Relaxed structures: amorphous Zr34La32Hf23Al11 oxide

A learned potential made each cell by melting and quenching, and DFT then relaxed it at 0 K.

A cell of the glass, with its volume free (Al4Hf8La12O64Zr12), relaxed in r2SCAN+rVV10:
100
Lattice="11.1884 0 0 0 11.1884 0 0 0 11.1884" pbc="T T T"
O 0.654 3.05 0.095
O 2.259 0.538 0.171
O 9.821 1.418 0.199
O 2.894 8.715 0.244
O 4.49 3.93 0.295
Hf 4.879 8.484 0.318
O 4.963 10.639 0.339
O 7.42 0.697 0.495
Al 11.132 4.61 0.592
Zr 8.331 2.587 1.096
O 1.04 5.849 1.139
O 3.722 6.502 1.146
La 4.589 1.553 1.28
O 9.821 4.015 1.647
La 0.651 1.216 1.723
Zr 6.827 10.311 1.703
Zr 5.28 4.988 1.822
La 10.491 8.426 1.77
O 6.777 6.172 1.92
O 6.526 3.138 2.135
O 5.569 8.76 2.183
O 11.023 10.453 2.495
O 8.321 9.535 2.711
O 2.876 2.001 2.796
Zr 2.368 6.192 2.788
O 5.922 0.45 2.983
O 8.844 1.805 3.005
O 1.361 7.953 3.076
O 4.059 4.956 3.36
O 1.307 4.666 3.528
La 7.145 7.612 3.723
O 9.67 7.305 3.832
O 0.415 2.072 3.928
Zr 7.035 2.088 4.008
La 10.162 3.956 4.053
Hf 2.165 2.992 4.394
O 3.407 7.118 4.412
La 9.923 11.16 4.409
O 5.239 2.322 4.846
Zr 1.948 8.566 4.936
O 6.121 5.719 5.003
Al 4.341 5.745 5.111
La 4.763 11.092 5.088
O 7.931 3.426 5.214
O 0.987 10.306 5.177
O 6.199 9.337 5.335
O 7.56 0.539 5.367
O 3.402 4.286 5.662
O 9.422 5.394 5.78
Zr 9.994 7.352 5.801
O 2.818 1.679 5.929
O 0.723 3.918 6.016
O 0.896 7.327 5.98
O 9.491 9.417 6.046
O 7.919 7.4 6.202
O 10.231 1.63 6.291
Zr 7.499 5.227 6.384
O 3.371 9.371 6.369
Hf 4.46 2.82 6.675
O 4.207 6.421 6.835
Zr 7.576 9.416 6.782
La 1.215 0.332 7.124
Al 10.861 3.071 7.075
O 5.202 0.954 7.202
La 7.939 1.817 7.278
O 6.308 3.684 7.308
La 2.019 5.477 7.469
Hf 4.195 8.168 7.748
O 9.538 3.823 8.019
O 10.449 6.777 8.022
O 6.211 8.403 7.991
O 3.804 3.775 8.313
O 0.64 2.501 8.486
O 7.671 5.795 8.487
O 7.103 11.084 8.586
O 8.669 9.142 8.702
O 3.013 0.463 8.809
O 9.501 1.032 8.881
O 2.654 7.479 8.857
O 0.809 9.912 8.867
Al 9.435 5.621 9
Zr 5.152 0.192 9.149
Zr 10.553 8.437 9.336
O 4.269 9.481 9.415
La 5.911 4.305 9.585
Hf 7.334 7.717 9.604
Hf 10.232 2.725 9.845
O 1.974 5.073 9.776
O 5.133 1.912 10.041
La 2.612 2.762 9.985
Hf 2.376 10.178 10.121
O 10.359 4.769 10.221
O 9.102 7.03 10.235
Zr 8.601 10.983 10.182
O 5.574 6.91 10.296
O 8.067 3.247 10.382
Hf 2.216 6.743 10.783
O 0.549 7.834 10.794
O 9.925 9.729 10.915
O 7.016 9.153 11.013

A cell of the glass, with its volume free (Al4Hf8La12O66Zr13), relaxed in r2SCAN+rVV10:
103
Lattice="11.126 0 0 0 11.126 0 0 0 11.126" pbc="T T T"
O 4.967 2.977 0.161
O 7.85 8.761 0.213
O 2.406 3.014 0.372
O 5.967 10.342 0.355
Zr 4.043 9.547 0.451
O 1.878 9.131 0.634
O 3.558 0.462 0.677
Hf 0.795 4.323 0.72
Zr 9.041 2.845 0.915
O 8.788 0.648 1.026
La 9.04 6.777 1.044
O 0.721 6.52 1.246
La 5.194 5.605 1.408
O 7.361 3.946 1.47
O 10.032 4.586 1.502
O 11.071 2.199 1.648
O 10.455 9.941 1.594
Hf 4.164 2.078 1.824
Al 0.95 9.409 2.137
O 6.927 6.839 2.35
O 4.539 9.135 2.28
O 5.896 1.298 2.486
La 6.834 10.026 2.491
O 1.542 4.489 2.558
Zr 10.087 0.533 2.828
Al 1.531 6.362 2.834
O 4.948 3.776 2.924
O 1.194 10.975 2.866
O 8.818 2.353 2.973
O 3.312 6.351 2.989
Hf 6.888 3.014 3.252
O 9.265 7.637 3.337
O 2.934 2.079 3.392
O 1.128 8.155 3.352
La 10.723 3.766 3.83
O 8.678 10.773 3.889
O 7.595 4.662 4.327
Zr 7.436 6.845 4.285
O 11.031 1.398 4.427
O 0.614 5.91 4.366
La 3.871 8.141 4.359
Hf 2.079 0.698 4.54
La 3.146 4.284 4.572
O 6.748 8.809 4.579
Zr 10.586 7.526 4.759
O 3.286 10.289 4.791
O 6.892 2.339 5.248
O 5.651 6.553 5.211
O 9.057 6.352 5.66
O 1.538 2.907 5.799
O 9.752 3.139 5.867
O 3.226 6.311 5.983
O 3.641 1.283 6.198
Al 10.788 1.678 6.193
Zr 8.006 3.918 6.242
O 10.079 8.804 6.247
La 7.923 10.189 6.152
O 4.848 3.964 6.279
O 1.102 0.431 6.357
Zr 5.49 2.02 6.73
O 2.107 8.645 6.713
Zr 5.08 5.867 7.001
O 5.98 0.079 7.097
O 9.493 0.622 7.053
O 0.429 5.589 7.239
La 3.851 10.101 7.349
O 7.084 5.395 7.469
Zr 2.251 1.923 7.572
Zr 1.994 6.839 7.58
La 0.29 9.99 7.818
O 0.036 2.164 7.935
O 7.141 2.717 7.863
La 9.284 6.935 8.009
O 9.188 4.216 8.226
O 7.791 8.671 8.213
O 5.211 7.517 8.344
O 3.462 5.52 8.419
O 4.341 2.32 8.587
Zr 0.069 4.154 8.577
O 0.361 7.78 8.592
O 2.22 0.24 8.763
Zr 9.279 1.559 8.928
O 1.966 3.396 8.952
Hf 7.33 4.439 9.325
O 4.83 10.03 9.433
O 8.027 0 9.54
O 2.727 7.78 9.459
Al 4.18 6.694 9.712
Zr 6.445 8.798 9.724
O 10.574 0.111 9.796
O 5.487 5.1 9.787
Hf 3.678 3.879 9.946
La 5.924 1.074 10.107
O 0.486 5.492 10.104
O 8.234 6.007 10.09
O 7.936 2.665 10.25
O 10.558 2.95 10.383
Hf 1.029 7.497 10.574
O 10.339 8.352 10.702
O 3.276 5.606 11.02
O 5.082 7.696 10.953
Hf 9.286 10.13 10.991
La 1.304 0.989 11.104

A cell of the glass, with its volume free (Al4Hf9La12O66Zr12), relaxed in r2SCAN+rVV10:
103
Lattice="11.2945 0 0 0 11.2945 0 0 0 11.2945" pbc="T T T"
La 10.994 4.586 0.202
O 2.043 5.038 0.423
O 8.971 6.164 0.401
Zr 9.779 8.184 0.463
O 3.16 7.815 0.561
La 6.045 0.124 0.725
O 0.37 7.468 0.656
O 1.548 1.1 0.783
O 4.988 3.117 0.796
La 1.931 9.938 0.9
O 8.409 9.893 1.01
Hf 9.896 0.019 1.05
Al 4.556 6.947 1.092
O 7.221 4.569 1.626
O 4.13 10.541 1.607
O 10.331 1.961 1.931
O 7.448 1.806 2.004
O 5.504 7.849 2.241
O 4.033 5.696 2.255
Zr 8.665 5.82 2.41
La 1.706 6.49 2.388
O 8.999 7.893 2.367
Hf 6.035 3.151 2.457
O 10.672 5.344 2.62
O 0.296 10.766 2.558
Zr 0.948 1.612 2.701
Al 8.227 9.527 2.992
O 6.523 10.333 2.982
O 9.108 11.131 3.047
O 2.393 9 3.14
Zr 4.542 9.392 3.19
O 1.751 3.321 3.275
O 5.154 1.521 3.539
Zr 8.892 1.763 3.537
O 7.195 6.313 3.76
O 8.549 3.879 3.915
Zr 5.237 6.23 3.855
O 2.068 0.645 4.153
O 5.531 4.167 4.152
Al 6.111 0.221 4.294
Zr 1.095 10.065 4.347
O 10.694 1.958 4.583
O 4.319 7.818 4.598
O 1.793 6.035 4.651
O 8.384 8.986 4.651
La 11.182 4.497 4.846
La 3.419 2.628 4.901
O 11.267 8.293 4.941
O 7.487 1.065 4.995
O 5.028 10.3 5.056
Hf 7.492 4.928 5.356
Al 9.5 7.976 5.455
O 9.168 6.1 5.611
O 2.418 9.276 5.895
O 5.754 5.932 5.995
O 1.416 2.983 6.06
Zr 1.506 7.34 6.147
O 0.478 10.922 6.195
Hf 4.431 8.713 6.434
Hf 11.287 1.572 6.492
O 7.469 3.48 6.623
O 0.396 5.868 6.895
Hf 7.442 1.518 7.077
O 3.946 3.78 7.083
O 3.398 7.036 7.114
O 5.434 1.139 7.198
O 9.424 1.087 7.229
O 9.545 8.213 7.187
O 10.629 3.314 7.489
O 3.849 10.173 7.748
Zr 4.9 5.445 7.821
Zr 1.844 10.439 7.778
O 5.777 8.515 7.938
O 7.488 10.849 8.009
O 2.536 1.341 8.053
O 0.995 8.631 8.084
La 1.505 4.13 8.191
La 9.635 6.076 8.202
Hf 4.353 2.198 8.532
La 9.679 10.054 8.471
O 0.195 0.591 8.589
O 6.851 5.802 8.638
Zr 5.644 10.585 8.663
O 7.655 2.254 8.983
Zr 9.719 2.244 9.131
O 5.174 3.882 9.34
O 3.275 5.574 9.268
O 0.239 5.773 9.55
O 9.07 8.116 9.835
O 5.037 0.861 9.883
O 9.315 4.121 9.865
La 1.851 7.339 9.898
O 2.108 10.548 9.892
Hf 1.603 1.269 10.038
O 0.293 2.804 10.041
O 2.935 2.842 10.026
La 6.774 7.669 9.975
O 5.998 9.731 10.445
La 7.148 4.108 10.53
O 9.398 0.897 10.64
Hf 3.785 4.412 11
O 5.289 6.02 11.112
O 10.877 9.929 11.276

A cell of the glass, with its volume free (Al4Hf9La10O63Zr12), relaxed in r2SCAN+rVV10:
98
Lattice="11.0286 0 0 0 11.0286 0 0 0 11.0286" pbc="T T T"
O 5.918 6.477 0.176
O 2.108 2.644 0.257
O 2.287 10.896 0.256
Zr 2.138 8.992 0.503
O 3.402 4.789 0.611
Hf 7.277 7.858 0.71
O 4.707 2.298 0.887
Hf 9.067 0.328 1.102
O 8.715 9.287 1.051
O 10.558 1.885 1.205
O 8.546 6.446 1.242
O 0.336 8.284 1.305
O 7.104 0.769 1.529
Zr 0.575 5.948 1.701
La 4.269 6.52 1.88
O 10.087 4.409 2.031
O 5.901 8.541 2.026
La 4.938 10.889 1.963
Hf 3.16 3.061 2.079
O 3.263 9.094 2.16
Al 0.232 2.854 2.527
O 1.426 4.228 2.573
O 2.096 6.723 2.769
Hf 9.949 8.698 2.801
O 10.079 10.725 2.76
O 1.768 1.82 2.986
O 4.237 4.492 3.06
Zr 8.616 5.621 3.238
O 10.484 6.655 3.277
O 7.82 3.663 3.512
O 8.242 7.947 3.543
O 4.48 2.035 3.59
O 6.567 5.94 3.601
Zr 5.825 3.79 4.006
Hf 6.333 8.239 4.029
O 10.509 2.678 4.108
O 6.126 10.274 4.21
La 2.378 8.437 4.39
O 4.456 7.321 4.54
O 10.9 9.018 4.56
O 2.615 10.748 4.742
La 0.19 0.456 4.771
La 0.79 4.893 4.913
O 9.453 4.977 5.125
O 8.678 0.635 5.209
Hf 3.438 1.386 5.187
Zr 8.766 2.723 5.222
O 6.633 2.125 5.281
Al 6.947 0.286 5.404
O 5.11 4.54 5.753
O 2.007 2.548 5.945
O 1.156 6.965 5.967
O 6.305 8.056 6.017
Zr 5.077 6.483 6.398
O 8.829 7.347 6.392
Zr 10.668 8.292 6.545
O 4.647 1.029 6.709
O 10.398 1.836 6.686
O 0.835 9.914 6.838
O 8.225 3.579 7.003
O 6.926 10.436 7.003
O 0.112 4.537 7.223
Zr 9.195 5.463 7.252
La 5.931 3.066 7.497
O 6.775 6.198 7.609
Hf 0.897 2.687 7.73
O 3.661 7.15 7.653
Zr 7.473 8.455 7.667
O 9.322 9.371 8.002
O 10.599 6.932 8.137
Al 1.712 10.178 8.323
La 9.171 0.728 8.397
O 3.44 9.934 8.362
Zr 5.317 10.954 8.448
O 1.414 0.847 8.673
O 6.939 1.284 8.696
O 2.302 3.84 8.708
La 1.631 6.086 8.693
O 5.679 8.838 8.664
O 4.899 4.796 8.904
Al 4.03 8.347 8.921
O 8.663 5.264 9.202
O 4.683 1.944 9.273
O 10.752 2.562 9.432
O 1.223 8.896 9.46
Hf 6.647 5.586 9.612
O 7.748 7.758 9.74
Zr 3.71 3.503 10.134
La 10.103 8.219 10.123
O 6.836 3.755 10.458
O 3.432 7.807 10.488
O 5.57 10.844 10.544
O 10.306 10.796 10.532
O 8.469 1.632 10.629
Zr 0.871 1.202 10.696
O 0.379 6.005 10.729
Hf 6.409 1.71 10.75
La 9.345 3.823 10.872

A cell of the glass, with its volume free (Al4Hf8La12O64Zr12), relaxed in r2SCAN+rVV10:
100
Lattice="11.1875 0 0 0 11.1875 0 0 0 11.1875" pbc="T T T"
Al 1.118 7.835 0.039
O 2.081 6.368 0.052
La 7.445 8.406 0.161
Zr 4.038 6.559 0.28
O 0.041 0.041 0.355
O 6.811 10.778 0.492
O 8.281 6.381 0.734
La 10.921 2.355 0.785
Hf 10.222 5.855 0.809
Zr 7.364 1.371 0.863
O 2.391 1.99 1.079
Zr 4.321 2.994 1.198
La 4.664 10.119 1.444
O 0.436 4.528 1.537
O 0.441 8.227 1.625
Hf 10.213 9.948 1.639
O 9.233 0.621 1.807
O 5.25 5.962 1.811
O 2.311 10.547 1.769
O 3.34 7.856 1.965
O 6.295 2.976 2.085
La 7.399 5.052 2.404
O 9.232 3.359 2.451
O 4.431 1.045 2.559
O 8.767 8.88 2.574
O 6.03 8.665 2.66
O 9.792 5.844 2.888
O 7.182 0.894 3.084
O 0.14 1.877 3.096
O 3.943 3.472 3.087
Zr 1.886 9.091 3.092
Hf 2.354 1.637 3.207
Hf 11.107 4.146 3.446
Zr 4.841 7.183 3.409
Hf 9.11 1.697 3.537
O 11.093 9.93 3.457
Hf 5.58 2.092 4.027
O 1.738 3.435 4.057
La 7.305 9.9 4.132
O 6.539 6.255 4.197
O 3.81 9.097 4.238
O 2.1 10.995 4.247
La 9.959 7.523 4.371
O 3.373 6.154 4.534
O 0.476 5.635 4.781
O 3.624 1.748 4.919
O 7.584 2.596 4.923
O 1.058 8.283 4.895
O 9.386 0.444 5.106
O 10.087 3.337 5.164
Zr 3.279 4.115 5.215
O 5.258 3.747 5.297
O 5.69 0.262 5.413
Zr 3.607 10.797 5.577
La 0.209 10.57 5.798
O 7.966 8.628 5.913
Zr 2.348 7.239 6.054
La 7.069 5.016 6.195
O 9.322 6.1 6.26
Zr 10.938 4.771 6.441
Zr 8.785 1.918 6.504
O 2.165 0.487 6.777
O 1.481 3.623 6.815
O 3.011 8.997 6.8
O 3.401 5.458 6.955
Al 6.223 0.206 7.176
O 5.887 6.966 7.161
O 0.957 6.576 7.322
Al 6.92 8.406 7.336
O 7.899 0.485 7.54
O 5.758 9.751 7.52
O 10.574 9.505 7.637
O 10.501 1.761 7.655
O 8.357 3.518 7.686
O 5.231 1.381 7.93
Hf 1.448 1.917 8.027
Al 4.741 5.946 7.993
O 5.673 4.498 8.313
La 9.925 7.422 8.335
O 10.562 4.967 8.458
O 7.798 8.211 8.856
O 2.993 2.835 8.959
La 3.92 9.18 9.037
O 1.127 0.332 9.215
Zr 4.955 2.839 9.173
La 1.793 5.067 9.22
Hf 9.663 3.342 9.251
O 3.834 6.681 9.281
La 9.927 10.927 9.369
O 0.439 2.936 9.686
O 10.971 6.934 10.449
O 1.917 9.153 10.449
O 8.815 1.786 10.477
O 3.929 10.994 10.487
O 5.703 2.162 10.941
Zr 2.021 0.032 10.991
O 9.559 4.315 10.962
O 4.093 4.421 10.972
O 5.073 8.268 10.972
O 9.529 9.318 10.976

A cell of the glass, with its volume free (Al4Hf8La12O66Zr13), relaxed in r2SCAN+rVV10:
103
Lattice="11.2579 0 0 0 11.2579 0 0 0 11.2579" pbc="T T T"
Hf 8.412 5.22 0.008
O 5.167 10.344 0.045
O 7.455 7.06 0.106
Al 2.837 7.38 0.201
O 4.563 2.974 0.301
O 9.052 3.31 0.308
Zr 9.158 9.77 0.472
O 8.694 0.46 0.635
O 2.798 0.605 0.644
Zr 0.818 1.158 0.578
Zr 5.964 8.466 0.562
O 11.22 10.495 0.584
O 10.526 5.862 0.673
Zr 6.591 0.479 0.984
O 1.957 3.125 1.041
O 7.225 9.847 1.742
Hf 3.634 2.03 1.888
O 2.396 7.255 1.886
Zr 0.838 8.804 1.853
O 7.221 2.097 2.045
O 8.159 5.15 1.998
O 9.988 8.741 1.973
O 10.906 1.985 2.065
La 1.085 5.152 2.1
O 5.092 0.694 2.354
Zr 8.926 3.139 2.446
O 5.305 8.104 2.489
O 1.949 9.879 2.947
O 4.535 3.237 3.331
La 9.587 6.846 3.252
O 2.243 1.474 3.37
La 6.212 5.639 3.382
O 10.452 4.289 3.455
O 0.546 7.421 3.491
Hf 6.351 9.448 3.757
O 7.457 7.646 3.894
Zr 0.328 2.327 4.035
O 7.606 3.792 4.029
O 7.508 11.116 4.056
O 9.387 1.9 4.18
O 1.77 3.975 4.202
O 4.041 5.69 4.228
La 3.112 7.789 4.242
La 6.298 1.863 4.323
Al 3.504 4.06 4.469
O 4.468 10.096 4.524
Zr 2.415 10.997 4.604
O 0.241 0.292 4.685
Hf 9.442 11.125 4.761
O 9.506 9.121 4.883
O 6.879 5.82 5.67
O 2.064 9.347 5.682
O 9.588 6.431 5.768
O 6.699 9.196 5.752
La 8.951 4.032 5.871
O 11.172 2.894 6.044
Zr 7.855 7.589 6.069
O 3.797 3.629 6.157
La 11.242 8.356 6.229
O 1.759 6.74 6.282
O 2.525 0.789 6.366
O 5.432 1.107 6.5
O 4.364 7.64 6.621
O 9.356 0.213 6.657
O 6.989 3.193 6.703
La 1.426 4.537 6.777
La 5.007 9.975 7.066
Hf 3.762 1.938 7.382
La 5.566 5.227 7.462
O 8.976 8.739 7.713
O 0.242 10.116 7.734
La 0.263 1.154 7.762
Hf 2.861 7.432 7.848
O 6.937 7.125 7.984
Al 8.801 10.494 8.016
Zr 6.809 1.697 8.067
O 7.113 10.964 8.09
O 2.119 2.704 8.262
O 3.362 5.615 8.438
O 8.785 2.18 8.455
O 4.252 0.527 8.841
O 5.119 3.042 8.753
O 0.873 7.714 8.76
O 3.381 9.172 8.803
O 0.504 4.812 8.922
Zr 8.202 7.738 9.391
O 9.252 5.967 9.508
O 9.726 10.951 9.51
Zr 0.387 9.619 9.638
O 1.501 0.063 9.778
Hf 11.239 6.325 10.024
La 2.618 3.94 10.117
Zr 3.43 10.65 10.233
Hf 9.163 1.712 10.339
O 11.145 2.02 10.304
O 6.78 4.571 10.299
O 6.864 1.671 10.356
Al 5.841 3.14 10.418
O 10.128 8.338 10.402
O 7.553 9.357 10.426
O 1.85 5.988 10.975
O 4.476 7.458 10.979
O 1.887 8.86 11.149
